Relaxed structures: P-3m1 Li2CeN2(0001) on P63/mmc MoTe2(0001)

1 cell of Li2CeN2(0001) on 1 of MoTe2(0001), with [1-210] along [11-20]; the film is strained by −0.7% and −0.7% in the plane and +0.5% along its normal. The learned potential PET-MAD placed the film on the substrate, for up to three pairs of terminations. DFT then relaxed up to 6 Å on each side of the interface, with the rest of the substrate held and the rest of the film rigid, and the same atoms of each slab alone.

The interface (5 Ce, 10 Li, 4 Mo, 10 N and 8 Te atoms), relaxed in r2SCAN+rVV10:
37
Lattice="3.5458 0 0 -1.7729 3.0708 0 0 0 67.2" pbc="T T F"
Te 1.768 1.024 6.932
Mo -0.007 2.048 8.722
Te 1.767 1.024 10.515
Te 0 2.047 13.993
Mo 1.773 1.024 15.789
Te 0 2.047 17.584
Te 1.773 1.024 21.113
Mo 0 2.047 22.908
Te 1.773 1.024 24.704
Te -0.003 2.047 28.165
Mo 1.771 1.024 29.956
Te -0.003 2.047 31.757
Li 3.527 0.006 34.321
N 1.756 1.029 35.245
Ce -0.018 2.053 36.482
N 3.526 0.005 37.733
Li 1.754 1.028 38.631
Li 3.527 0.005 39.771
N 1.754 1.028 40.678
Ce -0.019 2.052 41.924
N 3.527 0.005 43.171
Li 1.754 1.028 44.078
Li 3.527 0.005 45.226
N 1.754 1.028 46.133
Ce -0.019 2.052 47.38
N 3.527 0.005 48.626
Li 1.754 1.028 49.533
Li 3.527 0.005 50.682
N 1.754 1.028 51.589
Ce -0.019 2.052 52.835
N 3.527 0.005 54.082
Li 1.754 1.028 54.989
Li 3.528 0.004 56.076
N 1.758 1.031 56.99
Ce -0.019 2.06 58.221
N 3.53 0.006 59.48
Li 1.756 1.034 60.347

The strained slab of P-3m1 Li2CeN2(0001) alone (5 Ce, 10 Li and 10 N atoms), relaxed in r2SCAN+rVV10:
25
Lattice="3.5458 0 0 -1.7729 3.0708 0 0 0 40.32" pbc="T T F"
Li 3.531 0.004 7.144
N 1.758 1.028 8.017
Ce -0.015 2.051 9.271
N 3.53 0.004 10.515
Li 1.757 1.027 11.42
Li 3.529 0.004 12.552
N 1.756 1.028 13.459
Ce -0.017 2.051 14.705
N 3.529 0.004 15.951
Li 1.756 1.028 16.858
Li 3.529 0.004 18.007
N 1.756 1.028 18.914
Ce -0.017 2.051 20.16
N 3.529 0.004 21.407
Li 1.756 1.028 22.314
Li 3.529 0.004 23.462
N 1.756 1.028 24.369
Ce -0.017 2.051 25.616
N 3.529 0.004 26.862
Li 1.756 1.028 27.769
Li 3.53 0.003 28.856
N 1.76 1.03 29.771
Ce -0.017 2.059 31.001
N 3.533 0.005 32.261
Li 1.758 1.034 33.128
